Relaxed structures from a DFT study of a regular Al-O bond near the interface of amorphous Al2O3 on amorphous InGa3Zn2O8

They can include metastable forms and reference structures, such as a clean host or a free molecule. Learned potentials proposed many of the starting structures, and made any amorphous part.

A reaction's end (Al52Ga30H2In10O158Zn20), relaxed in r2SCAN:
272
Lattice="11 0 0 0 11 0 0 0 25.3497" pbc="T T T"
Ga 8.356 3.888 0.22
O 7.86 9.375 0.222
O 0.278 9.896 0.271
In 2.507 3.903 0.426
Zn 7.556 0.329 0.705
Zn 3.602 0.684 0.682
O 5.611 7.192 0.754
Ga 9.578 9.088 0.92
Ga 5.539 5.237 0.96
Ga 3.408 7.33 1.025
O 5.778 3.199 1.203
O 8.924 5.449 1.164
O 3.678 5.462 1.17
In 10.956 6.178 1.244
O 1.491 7.715 1.209
O 8.979 2.811 1.606
O 2.98 2.297 1.675
Zn 10.927 2.863 1.692
O 3.286 10.11 1.728
O 0.357 0.979 1.75
Zn 1.436 9.707 1.889
O 8.975 10.551 2.125
O 6.272 0.361 2.178
O 0.763 4.468 2.333
O 9.847 7.79 2.318
Ga 6.035 2.104 2.612
O 6.002 5.511 2.804
Zn 8.28 6.417 2.76
O 3.903 7.822 2.792
Ga 10.28 0.373 3.144
O 7.238 8.008 3.106
Zn 8.691 3.702 3.248
Ga 5.601 7.292 3.316
Ga 2.815 2.018 3.455
Ga 3.833 9.871 3.453
In 7.278 10.02 3.468
O 0.366 9.825 3.583
O 4.643 2.55 3.856
O 7.274 2.481 3.933
Zn 4.75 4.584 3.887
O 0.938 6.726 3.903
Ga 10.689 8.073 3.948
O 2.84 0.352 4.129
Ga 1.258 4.821 4.081
O 10.018 1.865 4.25
O 8.737 5.255 4.291
Zn 2.781 7.152 4.366
O 5.406 9.801 4.396
O 1.749 2.956 4.575
O 3.1 5.218 4.674
O 8.658 10.705 4.908
O 2.943 8.94 5.049
Zn 1.57 10.355 5.118
Ga 8.324 1.55 5.184
O 5.143 7.252 5.154
Ga 5.508 2.477 5.542
O 5.919 4.288 5.607
O 9.971 7.995 5.605
Zn 10.751 2.874 5.824
O 0.526 4.691 5.837
Ga 4.617 8.89 5.971
O 6.675 1.179 6.105
In 7.836 5.005 6.191
Zn 4.833 5.87 6.387
O 8.785 2.884 6.476
In 2.452 3.873 6.533
Zn 10.745 6.348 6.535
O 0.48 10.287 6.649
O 4.065 2.457 6.712
In 9.157 9.609 6.676
O 4.558 10.497 6.99
O 7.116 9.195 7.205
O 0.985 2.392 7.394
O 1.359 7.091 7.354
Ga 6.342 10.84 7.368
O 9.206 5.765 7.478
O 6.336 6.041 7.643
O 3.647 5.139 7.72
Zn 1.548 0.527 7.754
O 4.235 8.105 7.782
Ga 0.852 8.749 7.752
O 8.888 0.274 8.08
Ga 4.484 1.943 8.418
In 8.07 2.235 8.45
O 10.127 8.861 8.482
Zn 2.909 6.78 8.616
O 6.166 1.189 8.689
Ga 3.888 9.85 8.675
In 6.2 7.863 8.767
O 2.029 9.689 8.755
O 3.204 0.792 8.948
Ga 5.469 4.867 8.926
O 7.147 4.011 9.071
Ga 0.391 2.691 9.152
Zn 8.76 5.136 9.219
O 9.69 3.235 9.495
O 4.534 3.333 9.597
O 5.498 9.734 9.641
O 0.269 0.877 9.727
O 1.681 3.89 9.72
Ga 9.619 10.934 9.785
O 4.885 6.346 9.947
Ga 9.501 7.943 9.928
O 7.771 7.406 10.021
O 1.913 7.175 10.329
Zn 1.936 0.106 10.385
O 9.975 6.231 10.4
Zn 6.327 0.264 10.556
O 8.239 1.004 10.562
Ga 3.154 3.374 10.807
In 0.764 5.42 10.876
O 9.864 9.49 11.01
O 2.963 9.808 11.303
O 2.482 1.819 11.553
In 9.152 2.597 11.648
Ga 4.637 6.325 11.769
Zn 7.978 6.317 11.762
Ga 2.193 8.243 11.817
O 10.935 3.666 11.984
O 3.96 4.559 11.982
O 5.34 1.028 12.058
O 8.198 4.44 12.183
H 1.97 5.426 12.198
Zn 3.717 0.136 12.501
O 6.213 6.9 12.46
O 10.366 1.142 12.838
Ga 1.148 1.586 12.849
O 3.541 7.426 12.857
Ga 9.931 9.122 12.866
H 1.187 5.655 13.027
O 8.606 7.839 13.002
O 0.692 8.308 13.071
Ga 6.217 1.826 13.427
O 2.031 0.094 13.513
O 8.058 2.038 13.597
Ga 6.855 8.244 13.597
Al 10.956 4.013 13.715
O 0.371 5.707 13.685
O 6.043 3.63 13.799
Zn 4.152 4.094 13.787
O 6.621 10.038 13.791
Al 7.822 4.092 13.873
O 1.282 2.916 14.091
O 9.745 10.054 14.444
Al 0.67 7.22 14.525
Ga 9.472 0.961 14.581
O 9.493 3.918 14.656
Al 3.8 7.499 14.683
O 7.541 5.637 14.813
O 4.244 5.709 14.984
O 5.562 1.339 15.142
O 5.756 7.624 15.078
O 3.395 9.27 15.069
Al 2.051 10.488 15.145
O 2.176 6.828 15.271
Al 6.541 10.832 15.336
O 3.351 3.432 15.501
Al 5.911 5.796 15.62
O 10.309 7.36 15.575
O 10.587 1.897 15.927
Al 1.489 2.535 15.869
Al 2.62 5.145 15.9
Al 8.707 6.561 15.886
O 8.134 0.346 15.955
O 2.338 0.979 16.032
Al 9.899 9.093 16.036
O 0.719 9.66 16.02
O 8.192 8.315 16.073
Al 4.859 2.698 16.169
O 0.947 4.294 16.197
Al 9.84 3.532 16.443
O 5.852 4.158 16.519
O 5.755 9.839 16.524
Al 4.104 9.363 16.71
Al 6.527 8.23 16.784
O 8.132 2.85 16.989
O 9.042 5.154 16.963
O 4.254 7.693 17.14
O 6.817 6.4 17.154
Al 7.374 4.404 17.402
Al 8.056 1.192 17.515
O 2.773 5.349 17.64
O 2.957 10.212 17.616
O 4.411 1.955 17.666
O 1.651 2.526 17.831
Al 1.214 9.636 17.757
Al 2.785 1.036 17.923
O 10.257 9.145 18.076
O 10.384 3.448 18.235
Al 1.293 4.362 18.209
Al 3.01 7.017 18.187
O 1.511 7.971 18.208
O 6.624 0.608 18.352
O 9.456 0.818 18.522
O 6.929 8.552 18.491
O 0.983 0.196 18.605
Al 0.029 1.804 18.574
O 0.222 5.738 18.56
Al 10.867 7.434 18.929
Al 9.575 5.061 18.95
Al 7.35 6.855 18.955
O 7.593 4.807 19.107
O 9.101 6.884 19.054
Al 5.231 1.562 19.222
Al 6.469 10.072 19.414
Al 9.549 10.247 19.368
O 3.504 0.933 19.671
O 4.824 9.365 19.696
O 3.536 6.843 19.837
O 1.957 4.265 20.035
O 6.053 2.928 20.129
O 6.042 6.459 20.093
O 0.561 1.881 20.286
O 8.056 10.075 20.254
Al 1.079 0.138 20.496
Al 6.225 4.718 20.531
O 5.819 0.482 20.647
O 2.204 9.74 20.6
O 9.872 4.723 20.677
O 0.296 7.498 20.654
Al 4.996 7.843 20.678
Al 3.872 10.481 20.701
Al 3.011 5.492 20.813
O 10.538 10.303 20.79
Al 1.396 3.059 21.222
O 4.449 4.613 21.388
Al 6.658 1.846 21.488
Al 0.136 5.838 21.533
Al 1.832 8.145 21.539
O 6.351 8.572 21.656
O 1.889 6.248 21.943
O 3.683 8.222 21.927
Al 7.7 9.573 21.921
O 8.337 2.354 21.979
O 7.269 4.893 22.035
Al 8.959 4.23 22.147
O 2.765 2.457 22.245
O 1.104 0.378 22.296
O 0.499 3.989 22.392
O 4.009 10.949 22.5
Al 10.72 10.165 22.609
Al 4.204 3.405 22.664
O 9.19 9.057 22.742
O 5.704 2.481 22.848
O 9.865 6.044 22.765
O 7.197 0.097 22.882
O 0.903 8.807 23.044
Al 2.569 0.838 23.054
Al 8.527 1.362 23.466
Al 6.648 5.772 23.453
O 5.072 6.39 23.463
Al 4.284 7.912 23.52
Al 5.465 10.807 23.545
Al 9.319 7.471 23.561
O 10.029 0.483 23.885
O 9.323 3.782 23.942
Al 0.089 3.977 24.068
O 7.652 7.11 24.063
O 5.447 9.15 24.179
O 4.091 3.496 24.425
O 2.159 0.571 24.71
O 2.951 8.013 24.666
Al 5.755 2.617 24.766
O 6.686 4.577 24.826
Al 1.123 8.378 24.79
O 5.178 0.882 24.912
O 7.585 1.934 24.869
O 0.964 5.178 25.002
O 10.334 7.697 25
O 0.558 2.607 25.086
Al 6.647 8.196 25.085
Al 0.445 0.758 25.229

A reaction's end (Al52Ga30H2In10O158Zn20), relaxed in HSE06:
272
Lattice="11 0 0 0 11 0 0 0 25.3497" pbc="T T T"
Ga 8.367 3.93 0.21
O 7.858 9.361 0.222
O 0.275 9.899 0.268
In 2.526 3.898 0.387
Zn 7.518 0.304 0.686
Zn 3.585 0.692 0.667
O 5.614 7.189 0.712
Ga 5.539 5.238 0.939
Ga 9.577 9.088 0.92
Ga 3.43 7.328 0.978
O 3.681 5.463 1.115
O 8.936 5.487 1.139
O 5.777 3.188 1.187
In 10.965 6.19 1.228
O 1.505 7.714 1.175
O 8.982 2.858 1.59
Zn 10.931 2.885 1.644
O 0.335 0.996 1.724
O 2.957 2.314 1.668
O 3.272 10.136 1.744
Zn 1.432 9.697 1.879
O 8.973 10.544 2.136
O 6.275 0.361 2.189
O 0.72 4.492 2.344
O 9.867 7.802 2.324
Ga 6.041 2.107 2.606
O 3.922 7.824 2.74
O 5.983 5.516 2.777
Zn 8.296 6.424 2.755
Ga 10.281 0.394 3.121
O 7.239 8.009 3.099
Zn 8.679 3.688 3.258
Ga 5.604 7.294 3.298
Ga 2.815 2.034 3.451
Ga 3.84 9.9 3.452
In 7.279 10.014 3.463
O 0.366 9.85 3.586
O 4.645 2.554 3.845
O 7.276 2.463 3.927
Zn 4.759 4.59 3.894
O 0.939 6.745 3.898
Ga 10.701 8.094 3.957
O 2.858 0.376 4.139
Ga 1.247 4.836 4.074
O 10.002 1.836 4.282
O 8.69 5.251 4.292
Zn 2.797 7.149 4.278
O 5.409 9.769 4.383
O 1.749 2.972 4.572
O 3.091 5.223 4.656
O 8.606 10.683 4.946
O 2.945 8.93 5.001
O 5.126 7.225 5.129
Zn 1.587 10.349 5.113
Ga 8.298 1.53 5.197
Ga 5.468 2.469 5.548
O 5.892 4.273 5.612
O 10.028 8.041 5.636
O 0.513 4.712 5.819
Zn 10.693 2.921 5.863
Ga 4.597 8.854 5.948
O 6.632 1.173 6.101
In 7.798 4.987 6.184
Zn 4.795 5.877 6.406
O 8.742 2.869 6.487
In 2.43 3.878 6.509
Zn 10.739 6.351 6.583
O 4.032 2.45 6.719
In 9.111 9.593 6.698
O 0.59 10.307 6.711
O 4.526 10.447 6.972
O 7.093 9.193 7.231
Ga 6.294 10.829 7.352
O 0.954 2.498 7.456
O 9.168 5.739 7.452
O 1.296 7.077 7.514
O 6.303 6.018 7.647
O 3.61 5.108 7.723
Zn 1.486 0.626 7.778
O 4.212 8.052 7.753
Ga 0.849 8.774 7.807
O 8.881 0.286 8.068
Ga 4.435 1.919 8.423
In 8.037 2.223 8.472
O 10.101 8.895 8.493
Ga 3.855 9.786 8.644
O 6.119 1.167 8.682
Zn 2.864 6.708 8.706
In 6.167 7.837 8.763
O 3.144 0.739 8.882
Ga 5.44 4.845 8.933
O 2.045 9.515 8.94
O 7.114 3.994 9.072
Ga 0.373 2.76 9.232
Zn 8.758 5.131 9.213
O 9.644 3.222 9.527
O 4.48 3.307 9.609
O 5.457 9.703 9.621
O 0.273 0.887 9.703
Ga 9.613 10.941 9.77
O 1.608 3.982 9.86
O 4.851 6.328 9.941
Ga 9.467 7.944 9.928
O 7.752 7.359 9.987
O 10.009 6.252 10.348
Zn 1.944 0.057 10.381
Zn 6.286 0.24 10.549
O 8.217 0.998 10.546
O 2.066 6.918 10.656
Ga 3.104 3.373 10.82
O 9.806 9.495 11
In 0.673 5.433 11.162
O 2.973 9.807 11.38
O 2.459 1.791 11.542
In 9.134 2.561 11.665
Zn 7.899 6.32 11.762
Ga 4.505 6.373 11.757
Ga 2.21 8.274 11.931
O 10.981 3.529 11.985
O 3.732 4.643 12
O 5.342 1.014 12.072
O 8.259 4.45 12.179
O 6.127 6.907 12.427
Zn 3.698 0.159 12.554
O 10.322 1.074 12.825
Ga 1.093 1.567 12.823
Ga 9.879 9.131 12.859
O 3.523 7.436 12.978
O 8.532 7.865 12.97
O 0.651 8.354 13.037
O 0.35 5.712 13.267
Ga 6.233 1.809 13.429
O 2.001 0.111 13.542
O 8.069 2.056 13.612
Ga 6.778 8.246 13.566
O 6.078 3.626 13.699
Al 10.982 4.056 13.695
Zn 4.269 4.163 13.783
H 2.356 5.15 13.777
O 6.59 10.041 13.805
Al 7.848 4.088 13.858
H 2.238 4.418 13.907
O 1.215 2.849 14.105
Al 0.657 7.071 14.304
O 9.735 10.031 14.456
Ga 9.467 0.939 14.597
O 9.521 3.967 14.645
O 7.533 5.617 14.811
Al 3.762 7.495 14.835
O 5.552 1.35 15.137
O 4.261 5.715 15.051
O 5.809 7.626 15.108
O 3.394 9.302 15.086
O 2.099 6.773 15.22
Al 2.036 10.483 15.162
Al 6.513 10.836 15.347
O 10.342 7.297 15.412
O 3.354 3.405 15.501
Al 5.923 5.808 15.657
Al 8.772 6.514 15.803
O 8.101 0.362 15.939
O 10.561 1.882 15.932
Al 1.46 2.502 15.872
Al 2.596 5.105 15.858
Al 9.977 9.018 15.983
O 2.324 0.963 16.06
O 0.893 4.271 16.138
O 8.288 8.25 16.11
O 0.713 9.666 16.05
Al 4.839 2.691 16.187
Al 9.867 3.543 16.43
O 5.875 4.129 16.495
O 5.769 9.809 16.539
Al 4.104 9.365 16.728
Al 6.625 8.23 16.761
O 8.16 2.855 16.986
O 9.046 5.165 16.954
O 4.097 7.653 16.99
O 6.773 6.388 17.185
Al 7.388 4.4 17.387
Al 8.061 1.197 17.504
O 2.717 5.317 17.603
O 2.956 10.202 17.642
O 4.405 1.938 17.678
O 1.634 2.527 17.82
Al 1.21 9.627 17.78
Al 2.775 1.027 17.931
Al 2.951 6.98 18.146
O 10.273 9.12 18.103
O 10.395 3.458 18.234
Al 1.264 4.351 18.213
O 1.49 7.96 18.23
O 6.631 0.607 18.349
O 9.46 0.814 18.508
O 6.925 8.535 18.488
O 0.982 0.197 18.61
Al 0.023 1.803 18.57
O 0.21 5.739 18.571
Al 7.345 6.835 18.949
Al 10.847 7.434 18.949
Al 9.566 5.061 18.959
O 7.594 4.788 19.099
O 9.089 6.869 19.08
Al 5.233 1.544 19.224
Al 6.471 10.06 19.413
Al 9.56 10.246 19.354
O 3.5 0.925 19.677
O 4.811 9.36 19.653
O 3.559 6.813 19.773
O 1.96 4.261 20.024
O 6.055 2.911 20.134
O 6.053 6.444 20.102
O 8.066 10.076 20.232
O 0.563 1.885 20.28
Al 1.075 0.142 20.493
Al 6.229 4.701 20.526
O 5.821 0.464 20.639
Al 4.997 7.837 20.635
O 2.19 9.735 20.596
O 9.87 4.711 20.683
O 0.279 7.493 20.669
Al 3.862 10.459 20.683
Al 3.022 5.489 20.783
O 10.534 10.312 20.786
Al 1.405 3.059 21.212
O 4.449 4.599 21.375
Al 6.665 1.825 21.481
Al 0.141 5.825 21.528
Al 1.818 8.141 21.528
O 6.341 8.604 21.599
O 1.9 6.251 21.908
O 3.683 8.211 21.882
Al 7.704 9.576 21.894
O 8.338 2.35 21.976
O 7.269 4.88 22.033
Al 8.953 4.218 22.142
O 2.767 2.449 22.236
O 1.1 0.377 22.288
O 0.521 3.998 22.382
O 4.002 10.937 22.483
Al 4.214 3.386 22.643
Al 10.717 10.166 22.597
O 9.186 9.056 22.725
O 5.706 2.454 22.84
O 9.883 6.036 22.772
O 7.201 0.099 22.857
Al 2.567 0.83 23.036
O 0.897 8.808 23.035
Al 6.651 5.774 23.438
O 5.084 6.405 23.43
Al 8.527 1.361 23.46
Al 9.332 7.473 23.545
Al 4.291 7.922 23.479
Al 5.466 10.813 23.513
O 10.027 0.479 23.872
O 9.326 3.776 23.932
O 7.659 7.114 24.027
Al 0.091 3.981 24.05
O 5.461 9.152 24.137
O 4.104 3.482 24.403
O 2.962 8.029 24.635
O 2.153 0.569 24.692
Al 5.763 2.595 24.756
O 6.694 4.589 24.822
Al 1.126 8.389 24.777
O 5.177 0.864 24.9
O 7.582 1.916 24.861
O 0.968 5.157 25.008
O 10.336 7.707 24.991
Al 6.65 8.192 25.049
O 0.562 2.605 25.056
Al 0.44 0.759 25.208

A reaction's end (Al52Ga30H2In10O158Zn20), relaxed in HSE06:
272
Lattice="11 0 0 0 11 0 0 0 25.3497" pbc="T T T"
Ga 8.363 3.922 0.208
O 7.86 9.364 0.213
O 0.273 9.893 0.26
In 2.526 3.9 0.393
Zn 7.525 0.307 0.686
Zn 3.588 0.691 0.67
O 5.605 7.191 0.704
Ga 5.54 5.246 0.943
Ga 9.576 9.085 0.913
Ga 3.421 7.327 0.996
O 3.681 5.462 1.125
O 8.926 5.479 1.142
O 5.782 3.198 1.19
In 10.955 6.182 1.226
O 1.496 7.707 1.181
O 8.987 2.851 1.586
Zn 10.937 2.878 1.649
O 0.339 0.988 1.718
O 2.963 2.313 1.669
O 3.276 10.133 1.745
Zn 1.434 9.694 1.871
O 8.971 10.54 2.125
O 6.283 0.369 2.189
O 0.72 4.491 2.345
O 9.859 7.795 2.311
Ga 6.048 2.113 2.605
O 5.984 5.53 2.781
Zn 8.282 6.429 2.752
O 3.913 7.823 2.757
Ga 10.28 0.385 3.111
O 7.229 8.017 3.087
Zn 8.693 3.697 3.247
Ga 5.597 7.305 3.318
Ga 2.824 2.033 3.452
Ga 3.835 9.898 3.457
In 7.28 10.019 3.465
O 0.362 9.84 3.568
O 4.653 2.559 3.845
O 7.282 2.479 3.925
Zn 4.757 4.594 3.886
O 0.935 6.745 3.913
Ga 10.688 8.089 3.944
O 2.849 0.374 4.138
Ga 1.255 4.836 4.075
O 10.011 1.841 4.253
O 8.707 5.258 4.282
Zn 2.789 7.158 4.322
O 5.409 9.778 4.381
O 1.757 2.972 4.566
O 3.095 5.226 4.65
O 8.616 10.697 4.931
O 2.948 8.947 5.019
O 5.126 7.244 5.147
Zn 1.567 10.35 5.101
Ga 8.314 1.543 5.184
Ga 5.495 2.485 5.54
O 5.92 4.29 5.603
O 9.967 8.025 5.598
Zn 10.742 2.88 5.827
O 0.524 4.696 5.823
Ga 4.606 8.882 5.96
O 6.657 1.19 6.099
In 7.831 4.99 6.178
Zn 4.832 5.87 6.404
O 8.775 2.872 6.474
In 2.443 3.878 6.517
Zn 10.739 6.36 6.523
O 4.064 2.474 6.715
In 9.146 9.614 6.687
O 0.503 10.299 6.655
O 4.559 10.485 6.975
O 7.12 9.209 7.232
O 0.985 2.416 7.401
O 9.194 5.751 7.447
O 1.326 7.117 7.371
Ga 6.333 10.847 7.355
O 3.61 5.143 7.703
O 6.326 6.035 7.657
Zn 1.54 0.544 7.768
O 4.239 8.101 7.772
Ga 0.844 8.776 7.77
O 8.897 0.283 8.088
Ga 4.485 1.955 8.418
In 8.077 2.231 8.458
O 10.118 8.88 8.494
Zn 2.885 6.782 8.602
O 6.165 1.19 8.682
Ga 3.892 9.846 8.656
In 6.195 7.863 8.773
O 2.042 9.686 8.771
O 3.212 0.793 8.933
Ga 5.489 4.869 8.951
O 7.156 4.002 9.066
Ga 0.393 2.695 9.161
Zn 8.78 5.13 9.197
O 9.692 3.226 9.499
O 4.521 3.345 9.593
O 5.486 9.731 9.636
O 0.281 0.875 9.717
O 1.667 3.89 9.754
Ga 9.628 10.941 9.791
Ga 9.492 7.949 9.935
O 4.902 6.341 9.961
O 7.769 7.398 10.014
O 1.927 7.164 10.345
Zn 1.966 0.117 10.388
O 9.987 6.239 10.38
Zn 6.324 0.268 10.554
O 8.252 1.013 10.568
Ga 3.148 3.38 10.818
In 0.757 5.426 10.895
O 9.85 9.49 11.021
O 2.94 9.804 11.342
O 2.478 1.82 11.565
In 9.152 2.601 11.663
Ga 4.627 6.326 11.778
Zn 7.957 6.319 11.773
Ga 2.192 8.229 11.833
O 10.909 3.685 12.002
O 3.954 4.561 11.993
O 5.354 1.007 12.082
O 8.182 4.434 12.195
H 1.961 5.425 12.2
Zn 3.733 0.103 12.53
O 6.198 6.909 12.471
O 10.382 1.161 12.858
Ga 1.167 1.576 12.88
O 3.536 7.417 12.878
Ga 9.926 9.105 12.876
O 8.591 7.841 13.008
H 1.153 5.651 13.066
O 0.681 8.287 13.08
Ga 6.229 1.807 13.448
O 2.052 0.099 13.553
O 8.065 2.024 13.601
Ga 6.846 8.241 13.613
Al 10.947 3.999 13.731
O 0.367 5.694 13.721
O 6.051 3.608 13.821
Zn 4.173 4.099 13.798
O 6.613 10.03 13.82
Al 7.819 4.087 13.884
O 1.283 2.919 14.105
O 9.746 10.051 14.447
Al 0.669 7.214 14.545
Ga 9.475 0.96 14.586
O 9.485 3.909 14.671
Al 3.799 7.49 14.708
O 7.539 5.63 14.829
O 4.247 5.705 15.003
O 5.76 7.616 15.096
O 3.4 9.261 15.084
O 5.568 1.331 15.16
Al 2.063 10.483 15.178
O 2.175 6.815 15.282
Al 6.542 10.824 15.362
O 3.358 3.429 15.509
Al 5.913 5.793 15.637
O 10.301 7.356 15.581
O 10.585 1.898 15.932
Al 1.483 2.535 15.883
Al 2.625 5.134 15.913
Al 8.7 6.557 15.906
O 8.136 0.344 15.964
Al 9.9 9.087 16.035
O 0.718 9.65 16.025
O 2.332 0.984 16.051
O 8.196 8.312 16.088
Al 4.862 2.695 16.182
O 0.953 4.288 16.211
Al 9.833 3.521 16.454
O 5.855 4.154 16.533
O 5.755 9.826 16.543
Al 4.105 9.347 16.726
Al 6.535 8.223 16.796
O 8.133 2.845 17.005
O 9.043 5.146 16.972
O 4.239 7.676 17.137
O 6.827 6.395 17.161
Al 7.378 4.399 17.408
Al 8.058 1.187 17.523
O 2.768 5.341 17.65
O 2.945 10.207 17.602
O 4.413 1.947 17.675
O 1.649 2.522 17.842
Al 1.206 9.629 17.762
Al 2.786 1.032 17.927
O 10.261 9.14 18.08
O 10.388 3.446 18.24
Al 1.287 4.357 18.209
Al 3 7.008 18.19
O 1.507 7.965 18.216
O 6.629 0.597 18.36
O 9.464 0.819 18.519
O 6.922 8.533 18.506
O 0.982 0.19 18.608
Al 0.034 1.803 18.575
O 0.22 5.734 18.566
Al 10.865 7.428 18.934
Al 9.577 5.059 18.951
Al 7.351 6.84 18.964
O 7.59 4.804 19.112
O 9.101 6.876 19.053
Al 5.236 1.544 19.225
Al 6.469 10.056 19.431
Al 9.561 10.251 19.361
O 3.508 0.916 19.669
O 4.811 9.363 19.675
O 3.543 6.834 19.833
O 1.956 4.267 20.037
O 6.055 2.916 20.132
O 6.044 6.448 20.103
O 8.069 10.081 20.241
O 0.567 1.877 20.286
Al 1.078 0.135 20.494
Al 6.223 4.705 20.533
O 5.826 0.471 20.648
O 2.195 9.734 20.596
O 9.87 4.719 20.677
O 0.294 7.489 20.655
Al 4.997 7.842 20.661
Al 3.862 10.462 20.696
Al 3.015 5.487 20.811
O 10.54 10.301 20.787
Al 1.4 3.058 21.216
O 4.447 4.596 21.383
Al 6.667 1.835 21.483
Al 0.141 5.828 21.527
Al 1.828 8.14 21.532
O 6.352 8.604 21.606
O 1.894 6.251 21.935
O 3.684 8.235 21.908
Al 7.708 9.583 21.905
O 8.34 2.355 21.976
O 7.268 4.884 22.034
Al 8.957 4.23 22.142
O 2.763 2.451 22.241
O 1.102 0.372 22.29
O 0.508 3.994 22.382
O 4.005 10.949 22.488
Al 4.212 3.383 22.649
Al 10.721 10.163 22.601
O 9.19 9.057 22.729
O 5.707 2.459 22.843
O 9.873 6.039 22.761
O 7.205 0.102 22.867
Al 2.566 0.832 23.041
O 0.899 8.803 23.035
Al 6.647 5.776 23.439
O 5.082 6.41 23.419
Al 8.529 1.368 23.461
Al 9.328 7.472 23.545
Al 4.288 7.926 23.499
Al 5.468 10.82 23.519
O 10.028 0.482 23.871
O 9.326 3.78 23.933
O 7.656 7.114 24.031
Al 0.091 3.974 24.053
O 5.46 9.16 24.144
O 4.101 3.484 24.407
O 2.155 0.566 24.695
O 2.958 8.027 24.65
Al 5.764 2.604 24.76
O 6.688 4.59 24.82
Al 1.123 8.38 24.777
O 5.18 0.872 24.905
O 7.584 1.924 24.861
O 0.966 5.155 25.008
O 10.335 7.699 24.987
O 0.565 2.601 25.056
Al 6.649 8.195 25.052
Al 0.44 0.756 25.207
